Relaxed surfaces of Ba3VNb2O9 (P-3m1)

Miller indices refer to the conventional cell with roughly a = 5.8 Å, c = 7.1 Å. A slab's termination, or an adsorbate's site, needn't be the most stable one. Unless it was free, the lattice is the bulk crystal's, which may come from another functional.

A (01-12) slab (12 Ba, 8 Nb, 36 O and 4 V atoms), relaxed in r2SCAN:
60
Lattice="5.765 0 0 0 12.2366 0 0 0 27.3294" pbc="T T F"
O 5.717 10.043 7.487
O 5.717 2.525 8.477
Ba 2.834 2.649 8.494
Nb 5.717 8.598 8.571
O 1.476 7.547 8.808
O 4.192 7.548 8.808
Ba 5.717 12.155 9.277
O 2.835 0.159 9.351
V 2.835 6.16 9.452
O 1.406 4.683 9.777
O 4.264 4.683 9.777
Nb 5.717 3.446 10.117
O 5.717 9.497 10.237
Ba 2.835 9.515 10.39
O 1.398 2.067 10.798
O 4.271 2.067 10.798
Nb 2.835 0.621 11.266
Ba 5.717 6.709 11.305
O 2.835 6.79 11.321
O 1.415 11.569 11.673
O 4.255 11.569 11.673
Ba 2.835 4.027 12.222
O 5.717 4.113 12.214
V 5.718 10.192 12.253
O 1.424 8.798 12.709
O 4.245 8.799 12.709
O 2.835 1.32 13.142
Ba 5.717 1.322 13.149
Nb 2.835 7.523 13.164
O 1.393 6.109 13.664
O 4.276 6.109 13.664
Nb 5.717 4.695 14.164
Ba 2.835 10.896 14.179
O 5.718 10.898 14.186
O 1.362 3.419 14.619
O 4.307 3.419 14.619
V 2.835 2.026 15.075
O 2.835 8.105 15.114
Ba 5.717 8.191 15.107
O 1.372 0.649 15.655
O 4.297 0.649 15.655
O 5.717 5.428 16.007
Ba 2.835 5.509 16.024
Nb 5.717 11.596 16.062
O 1.389 10.15 16.53
O 4.281 10.151 16.53
Ba 5.717 2.702 16.938
O 2.834 2.72 17.091
Nb 2.835 8.772 17.211
O 1.382 7.535 17.551
O 4.288 7.535 17.551
V 5.717 6.058 17.877
O 5.717 12.058 17.977
Ba 2.835 0.062 18.051
O 1.309 4.669 18.52
O 4.359 4.671 18.519
Nb 2.834 3.619 18.757
Ba 5.717 9.569 18.835
O 2.835 9.693 18.851
O 2.835 2.175 19.841

A (01-12) slab with CO added as an adsorbate (12 Ba, 1 C, 8 Nb, 37 O and 4 V atoms), relaxed in r2SCAN with the first 41 atoms held:
62
Lattice="5.765 0 0 0 12.2366 0 0 0 27.3294" pbc="T T F"
O 5.717 10.043 6.237
O 5.717 2.525 7.227
Ba 2.834 2.649 7.244
Nb 5.717 8.598 7.321
O 1.476 7.547 7.558
O 4.192 7.548 7.558
Ba 5.717 12.155 8.027
O 2.835 0.159 8.101
V 2.835 6.16 8.202
O 1.406 4.683 8.527
O 4.264 4.683 8.527
Nb 5.717 3.446 8.867
O 5.717 9.497 8.987
Ba 2.835 9.515 9.14
O 1.398 2.067 9.548
O 4.271 2.067 9.548
Nb 2.835 0.621 10.016
Ba 5.717 6.709 10.055
O 2.835 6.79 10.071
O 1.415 11.569 10.423
O 4.255 11.569 10.423
Ba 2.835 4.027 10.972
O 5.717 4.113 10.964
V 5.718 10.192 11.003
O 1.424 8.798 11.459
O 4.245 8.799 11.459
O 2.835 1.32 11.892
Ba 5.717 1.322 11.899
Nb 2.835 7.523 11.914
O 1.393 6.109 12.414
O 4.276 6.109 12.414
Nb 5.717 4.695 12.914
Ba 2.835 10.896 12.929
O 5.718 10.898 12.936
O 1.362 3.419 13.369
O 4.307 3.419 13.369
V 2.835 2.026 13.825
O 2.835 8.105 13.864
Ba 5.717 8.191 13.857
O 1.372 0.649 14.405
O 4.297 0.649 14.405
O 5.717 5.425 14.781
Ba 2.835 5.516 14.789
Nb 5.717 11.597 14.818
O 1.393 10.155 15.272
O 4.277 10.154 15.272
Ba 5.717 2.704 15.684
O 2.835 2.679 15.825
Nb 2.835 8.776 15.946
O 1.385 7.538 16.252
O 4.284 7.538 16.252
O 5.717 12.056 16.722
Ba 2.835 0.048 16.807
V 5.717 6.104 16.763
O 1.318 4.632 17.213
O 4.351 4.633 17.213
Nb 2.835 3.588 17.481
Ba 5.717 9.545 17.615
O 2.835 9.673 17.59
O 2.835 2.148 18.569
C 5.719 6.594 18.711
O 5.722 6.832 19.839

A (01-12) slab (12 Ba, 8 Nb, 36 O and 4 V atoms), relaxed in HSE06+D4 with the first 41 atoms held:
60
Lattice="5.765 0 0 0 12.2366 0 0 0 27.3294" pbc="T T F"
O 5.717 10.043 6.237
O 5.717 2.525 7.227
Ba 2.834 2.649 7.244
Nb 5.717 8.598 7.321
O 1.476 7.547 7.558
O 4.192 7.548 7.558
Ba 5.717 12.155 8.027
O 2.835 0.159 8.101
V 2.835 6.16 8.202
O 1.406 4.683 8.527
O 4.264 4.683 8.527
Nb 5.717 3.446 8.867
O 5.717 9.497 8.987
Ba 2.835 9.515 9.14
O 1.398 2.067 9.548
O 4.271 2.067 9.548
Nb 2.835 0.621 10.016
Ba 5.717 6.709 10.055
O 2.835 6.79 10.071
O 1.415 11.569 10.423
O 4.255 11.569 10.423
Ba 2.835 4.027 10.972
O 5.717 4.113 10.964
V 5.718 10.192 11.003
O 1.424 8.798 11.459
O 4.245 8.799 11.459
O 2.835 1.32 11.892
Ba 5.717 1.322 11.899
Nb 2.835 7.523 11.914
O 1.393 6.109 12.414
O 4.276 6.109 12.414
Nb 5.717 4.695 12.914
Ba 2.835 10.896 12.929
O 5.718 10.898 12.936
O 1.362 3.419 13.369
O 4.307 3.419 13.369
V 2.835 2.026 13.825
O 2.835 8.105 13.864
Ba 5.717 8.191 13.857
O 1.372 0.649 14.405
O 4.297 0.649 14.405
O 5.717 5.427 14.707
Ba 2.835 5.515 14.762
Nb 5.717 11.61 14.778
O 1.389 10.156 15.24
O 4.28 10.156 15.24
Ba 5.717 2.705 15.654
O 2.834 2.71 15.843
Nb 2.835 8.786 15.932
O 1.397 7.57 16.261
O 4.274 7.57 16.261
V 5.717 6.053 16.625
O 5.717 12.033 16.682
Ba 2.835 0.067 16.754
O 1.321 4.645 17.249
O 4.346 4.647 17.249
Nb 2.834 3.606 17.484
Ba 5.717 9.578 17.521
O 2.835 9.708 17.547
O 2.835 2.179 18.568

A (01-12) slab with CO added as an adsorbate (12 Ba, 1 C, 8 Nb, 37 O and 4 V atoms), relaxed in HSE06+D4 with the first 41 atoms held:
62
Lattice="5.765 0 0 0 12.2366 0 0 0 27.3294" pbc="T T F"
O 5.717 10.043 6.237
O 5.717 2.525 7.227
Ba 2.834 2.649 7.244
Nb 5.717 8.598 7.321
O 1.476 7.547 7.558
O 4.192 7.548 7.558
Ba 5.717 12.155 8.027
O 2.835 0.159 8.101
V 2.835 6.16 8.202
O 1.406 4.683 8.527
O 4.264 4.683 8.527
Nb 5.717 3.446 8.867
O 5.717 9.497 8.987
Ba 2.835 9.515 9.14
O 1.398 2.067 9.548
O 4.271 2.067 9.548
Nb 2.835 0.621 10.016
Ba 5.717 6.709 10.055
O 2.835 6.79 10.071
O 1.415 11.569 10.423
O 4.255 11.569 10.423
Ba 2.835 4.027 10.972
O 5.717 4.113 10.964
V 5.718 10.192 11.003
O 1.424 8.798 11.459
O 4.245 8.799 11.459
O 2.835 1.32 11.892
Ba 5.717 1.322 11.899
Nb 2.835 7.523 11.914
O 1.393 6.109 12.414
O 4.276 6.109 12.414
Nb 5.717 4.695 12.914
Ba 2.835 10.896 12.929
O 5.718 10.898 12.936
O 1.362 3.419 13.369
O 4.307 3.419 13.369
V 2.835 2.026 13.825
O 2.835 8.105 13.864
Ba 5.717 8.191 13.857
O 1.372 0.649 14.405
O 4.297 0.649 14.405
O 5.717 5.423 14.733
Ba 2.835 5.52 14.767
Nb 5.717 11.612 14.781
O 1.394 10.156 15.236
O 4.276 10.156 15.236
Ba 5.717 2.709 15.646
O 2.835 2.675 15.832
Nb 2.835 8.786 15.917
O 1.395 7.562 16.221
O 4.275 7.562 16.22
V 5.717 6.104 16.729
O 5.717 12.028 16.68
Ba 2.835 0.055 16.76
O 1.328 4.628 17.182
O 4.342 4.628 17.182
Nb 2.835 3.591 17.455
Ba 5.717 9.562 17.537
O 2.835 9.684 17.54
O 2.835 2.176 18.551
C 5.717 6.519 18.713
O 5.716 6.631 19.846
